Relaxed structures from a DFT study of N on Si's site next to Sn on Si's site in Si (Fd-3m)

They can include metastable forms, forms that only their symmetry keeps from distorting, and reference structures, such as a clean host or a free molecule. Many lattices were held, and may come from another functional. Learned potentials proposed many of the starting structures, and made any amorphous part.

A supercell with the defect (1 N, 214 Si and 1 Sn atoms, net moment 1 μB), relaxed in HSE06:
216
Lattice="16.3327 0 0 0 0 16.3327 0 -16.3327 0" pbc="T T T"
Si 0.675 -15.653 0.678
Si 6.104 -15.658 0.664
Si 11.564 -15.648 0.69
Si 3.397 -12.941 0.67
Si 8.842 -12.933 0.685
Si 14.288 -12.925 0.689
Si 0.677 -10.223 0.666
Si 6.124 -10.211 0.678
Si 11.572 -10.204 0.684
Si 3.405 -7.493 0.672
Si 8.85 -7.485 0.678
Si 14.296 -7.464 0.663
Si 0.679 -4.761 0.674
Si 6.131 -4.765 0.673
Si 11.579 -4.758 0.67
Si 3.4 -2.04 0.674
Si 8.862 -2.038 0.666
Si 14.291 -2.037 0.68
Si 4.759 -14.295 2.039
Si 15.65 -14.292 2.044
Si 2.039 -11.572 2.031
Si 7.484 -11.57 2.043
Si 15.648 -8.861 2.026
Si 4.764 -8.849 2.039
Si 10.209 -8.846 2.043
Si 2.041 -6.131 2.03
Si 7.488 -6.126 2.039
Si 12.935 -6.12 2.039
Si 4.769 -3.402 2.031
Si 10.21 -3.399 2.031
Si 15.652 -3.401 2.039
Si 2.04 -0.681 2.039
Si 7.5 -0.677 2.027
Si 12.931 -0.679 2.045
Si 10.206 -14.291 2.054
Si 12.929 -11.568 2.054
Si 3.399 -15.654 3.404
Si 8.863 -15.658 3.424
Si 14.296 -15.657 3.412
Si 0.678 -12.923 3.397
Si 6.126 -12.937 3.402
Si 11.576 -12.937 3.419
Si 3.405 -10.216 3.396
Si 8.85 -10.211 3.404
Si 14.296 -10.224 3.423
Si 0.683 -7.507 3.382
Si 6.128 -7.49 3.399
Si 11.577 -7.488 3.401
Si 3.407 -4.769 3.39
Si 8.855 -4.766 3.395
Si 14.293 -4.761 3.404
Si 0.68 -2.042 3.401
Si 6.144 -2.044 3.383
Si 11.562 -2.039 3.397
Si 15.656 -6.149 4.74
Si 4.785 -0.684 4.741
Si 2.037 -14.275 4.753
Si 7.489 -14.295 4.769
Si 12.942 -14.303 4.787
Si 4.767 -11.574 4.761
Si 10.211 -11.573 4.769
Si 15.65 -11.608 4.803
Si 2.041 -8.858 4.757
Si 12.935 -8.85 4.769
Si 7.488 -8.85 4.763
Si 4.767 -6.128 4.76
Si 10.212 -6.128 4.761
Si 2.046 -3.407 4.751
Si 7.497 -3.402 4.757
Si 12.913 -3.398 4.752
Si 10.247 -0.678 4.804
Si 15.657 -0.686 4.774
Si 6.123 -15.653 6.128
Si 0.683 -15.63 6.115
Si 3.403 -12.929 6.124
Si 8.857 -12.941 6.13
Si 0.68 -10.214 6.127
Si 6.132 -10.217 6.123
Si 11.578 -10.218 6.13
Si 3.408 -7.499 6.119
Si 8.854 -7.493 6.123
Si 14.293 -7.484 6.127
Si 0.697 -4.797 6.091
Si 6.136 -4.769 6.12
Si 11.568 -4.764 6.124
Si 3.432 -2.056 6.094
Si 8.853 -2.04 6.127
Si 14.268 -2.046 6.114
Si 11.642 -15.665 6.199
Si 14.303 -13.002 6.198
Si 15.568 -3.504 7.386
Si 2.135 -0.598 7.392
Si 4.774 -14.275 7.491
Si 10.223 -14.3 7.496
Si 2.041 -11.572 7.486
Si 7.497 -11.573 7.489
Si 12.938 -11.584 7.497
Si 4.771 -8.859 7.485
Si 10.21 -8.857 7.489
Si 15.651 -8.85 7.487
Si 2.047 -6.138 7.48
Si 7.497 -6.131 7.487
Si 12.912 -6.137 7.49
Si 4.777 -3.407 7.481
Si 10.21 -3.403 7.486
Si 7.489 -0.679 7.488
Si 15.662 -14.395 7.609
Si 13.036 -0.692 7.61
Si 3.412 -15.63 8.845
Si 0.679 -12.93 8.849
Si 6.13 -12.923 8.849
Si 3.4 -10.214 8.848
Si 0.681 -7.488 8.846
Si 6.145 -7.507 8.845
Si 11.561 -7.492 8.849
Si 3.437 -4.797 8.831
Si 8.853 -4.761 8.848
Si 14.268 -4.776 8.843
Si 6.127 -2.042 8.848
Si 11.569 -2.04 8.848
Si 8.849 -15.652 8.852
Si 11.589 -12.95 8.856
Si 8.861 -10.223 8.85
Si 14.291 -10.21 8.852
Sn 0.643 -2.014 8.884
Si 14.431 -15.79 9.169
Si 1.918 -14.395 10.198
Si 7.482 -14.292 10.21
Si 12.942 -14.304 10.245
Si 4.724 -11.608 10.21
Si 10.222 -11.582 10.215
Si 15.645 -11.574 10.215
Si 2.04 -8.85 10.209
Si 7.501 -8.861 10.211
Si 12.931 -8.844 10.21
Si 4.788 -6.148 10.204
Si 10.249 -6.084 10.21
Si 15.657 -6.116 10.203
Si 7.489 -3.401 10.209
Si 13.036 -3.278 10.194
Si 4.754 -0.686 10.203
Si 10.212 -0.674 10.215
Si 2.141 -3.504 10.293
N 15.341 -0.364 10.522
Si 0.358 -15.79 11.43
Si 14.433 -1.719 11.427
Si 6.116 -15.657 11.565
Si 11.547 -15.63 11.592
Si 3.329 -13.002 11.557
Si 8.837 -12.925 11.572
Si 14.268 -12.909 11.592
Si 0.675 -10.21 11.569
Si 6.104 -10.224 11.564
Si 11.564 -10.199 11.573
Si 3.399 -7.484 11.566
Si 8.864 -7.464 11.563
Si 14.296 -7.478 11.565
Si 0.684 -4.776 11.593
Si 6.124 -4.761 11.567
Si 11.642 -4.689 11.555
Si 3.413 -2.046 11.591
Si 8.848 -2.037 11.569
Si 15.665 -3.278 12.823
Si 1.917 -0.693 12.824
Si 4.74 -14.303 12.919
Si 10.187 -14.276 12.945
Si 15.615 -14.304 12.917
Si 2.031 -11.584 12.922
Si 7.473 -11.567 12.931
Si 12.915 -11.548 12.946
Si 4.758 -8.849 12.926
Si 10.207 -8.834 12.93
Si 15.65 -8.844 12.929
Si 2.037 -6.137 12.948
Si 7.489 -6.12 12.926
Si 12.942 -6.101 12.918
Si 4.776 -3.398 12.947
Si 10.223 -3.392 12.921
Si 7.483 -0.679 12.929
Si 12.945 -0.645 12.915
Si 3.328 -15.666 14.217
Si 14.304 -4.689 14.217
Si 8.837 -15.649 14.296
Si 14.268 -15.63 14.313
Si 0.671 -12.949 14.272
Si 6.109 -12.938 14.284
Si 11.559 -12.92 14.301
Si 3.397 -10.218 14.282
Si 8.844 -10.204 14.289
Si 14.288 -10.198 14.296
Si 0.678 -7.493 14.299
Si 6.126 -7.486 14.284
Si 11.577 -7.47 14.283
Si 3.404 -4.764 14.292
Si 8.857 -4.758 14.281
Si 0.68 -2.04 14.291
Si 6.131 -2.039 14.298
Si 11.589 -2.032 14.271
Si 2.031 -14.3 15.636
Si 4.758 -11.572 15.649
Si 15.645 -11.583 15.639
Si 2.038 -8.858 15.65
Si 4.766 -6.128 15.648
Si 10.211 -6.12 15.648
Si 15.65 -6.085 15.612
Si 2.042 -3.403 15.65
Si 7.497 -3.399 15.65
Si 12.939 -3.392 15.636
Si 4.723 -0.678 15.612
Si 10.222 -0.672 15.638
Si 15.644 -0.673 15.648
Si 7.473 -14.291 15.654
Si 12.915 -14.276 15.672
Si 10.201 -11.562 15.659
Si 7.484 -8.846 15.651
Si 12.93 -8.833 15.653
